Relaxed structures: Be2SnPbAs4

Hydrostatic pressure was applied to Be2SnPbAs4. The atoms and the lattice relaxed at each pressure.

Be2SnPbAs4 (I-4), relaxed in HSE06 (VASP):
{"group": "I-4", "cell": {"a": 5.635, "c": 11.358}, "sites": [["As", "8g", 0.1912, 0.7433, 0.1225], ["Be", "2a", 0, 0, 0], ["Be", "2c", 0, 0.5, 0.25], ["Pb", "2d", 0, 0.5, 0.75], ["Sn", "2b", 0, 0, 0.5]]}

Be2SnPbAs4 (I-4), at 1 GPa, relaxed in HSE06 (VASP):
{"group": "I-4", "cell": {"a": 5.608, "c": 11.301}, "sites": [["As", "8g", 0.1903, 0.7434, 0.1225], ["Be", "2a", 0, 0, 0], ["Be", "2c", 0, 0.5, 0.25], ["Pb", "2d", 0, 0.5, 0.75], ["Sn", "2b", 0, 0, 0.5]]}

Be2SnPbAs4 (I-4), at 1 GPa, relaxed in PBEsol (GPAW):
{"group": "I-4", "cell": {"a": 5.594, "c": 11.313}, "sites": [["As", "8g", 0.1871, 0.7429, 0.1223], ["Be", "2a", 0, 0, 0], ["Be", "2c", 0, 0.5, 0.25], ["Pb", "2d", 0, 0.5, 0.75], ["Sn", "2b", 0, 0, 0.5]]}

Be2SnPbAs4 (I-4), at 1 GPa, relaxed in r2SCAN (VASP):
{"group": "I-4", "cell": {"a": 5.629, "c": 11.351}, "sites": [["As", "8g", 0.1897, 0.7427, 0.1223], ["Be", "2a", 0, 0, 0], ["Be", "2c", 0, 0.5, 0.25], ["Pb", "2d", 0, 0.5, 0.75], ["Sn", "2b", 0, 0, 0.5]]}

Be2SnPbAs4 (I-4), at 2 GPa, relaxed in HSE06 (VASP):
{"group": "I-4", "cell": {"a": 5.582, "c": 11.247}, "sites": [["As", "8g", 0.1896, 0.7434, 0.1225], ["Be", "2a", 0, 0, 0], ["Be", "2c", 0, 0.5, 0.25], ["Pb", "2d", 0, 0.5, 0.75], ["Sn", "2b", 0, 0, 0.5]]}

Be2SnPbAs4 (I-4), at 2 GPa, relaxed in PBEsol (GPAW):
{"group": "I-4", "cell": {"a": 5.568, "c": 11.257}, "sites": [["As", "8g", 0.1864, 0.7429, 0.1223], ["Be", "2a", 0, 0, 0], ["Be", "2c", 0, 0.5, 0.25], ["Pb", "2d", 0, 0.5, 0.75], ["Sn", "2b", 0, 0, 0.5]]}

Be2SnPbAs4 (I-4), at 2 GPa, relaxed in r2SCAN (VASP):
{"group": "I-4", "cell": {"a": 5.603, "c": 11.295}, "sites": [["As", "8g", 0.1889, 0.7428, 0.1223], ["Be", "2a", 0, 0, 0], ["Be", "2c", 0, 0.5, 0.25], ["Pb", "2d", 0, 0.5, 0.75], ["Sn", "2b", 0, 0, 0.5]]}

Be2SnPbAs4 (I-4), at 3 GPa, relaxed in HSE06 (VASP):
{"group": "I-4", "cell": {"a": 5.558, "c": 11.197}, "sites": [["As", "8g", 0.1889, 0.7435, 0.1225], ["Be", "2a", 0, 0, 0], ["Be", "2c", 0, 0.5, 0.25], ["Pb", "2d", 0, 0.5, 0.75], ["Sn", "2b", 0, 0, 0.5]]}

Be2SnPbAs4 (I-4), at 3 GPa, relaxed in PBEsol (GPAW):
{"group": "I-4", "cell": {"a": 5.543, "c": 11.206}, "sites": [["As", "8g", 0.1857, 0.7429, 0.1223], ["Be", "2a", 0, 0, 0], ["Be", "2c", 0, 0.5, 0.25], ["Pb", "2d", 0, 0.5, 0.75], ["Sn", "2b", 0, 0, 0.5]]}

Be2SnPbAs4 (I-4), at 3 GPa, relaxed in r2SCAN (VASP):
{"group": "I-4", "cell": {"a": 5.579, "c": 11.243}, "sites": [["As", "8g", 0.1883, 0.7428, 0.1223], ["Be", "2a", 0, 0, 0], ["Be", "2c", 0, 0.5, 0.25], ["Pb", "2d", 0, 0.5, 0.75], ["Sn", "2b", 0, 0, 0.5]]}

Be2SnPbAs4 (I-4), at 4 GPa, relaxed in HSE06 (VASP):
{"group": "I-4", "cell": {"a": 5.536, "c": 11.149}, "sites": [["As", "8g", 0.1882, 0.7435, 0.1226], ["Be", "2a", 0, 0, 0], ["Be", "2c", 0, 0.5, 0.25], ["Pb", "2d", 0, 0.5, 0.75], ["Sn", "2b", 0, 0, 0.5]]}

Be2SnPbAs4 (I-4), at 4 GPa, relaxed in PBEsol (GPAW):
{"group": "I-4", "cell": {"a": 5.52, "c": 11.157}, "sites": [["As", "8g", 0.185, 0.7429, 0.1223], ["Be", "2a", 0, 0, 0], ["Be", "2c", 0, 0.5, 0.25], ["Pb", "2d", 0, 0.5, 0.75], ["Sn", "2b", 0, 0, 0.5]]}

Be2SnPbAs4 (I-4), at 4 GPa, relaxed in r2SCAN (VASP):
{"group": "I-4", "cell": {"a": 5.555, "c": 11.194}, "sites": [["As", "8g", 0.1876, 0.7428, 0.1223], ["Be", "2a", 0, 0, 0], ["Be", "2c", 0, 0.5, 0.25], ["Pb", "2d", 0, 0.5, 0.75], ["Sn", "2b", 0, 0, 0.5]]}
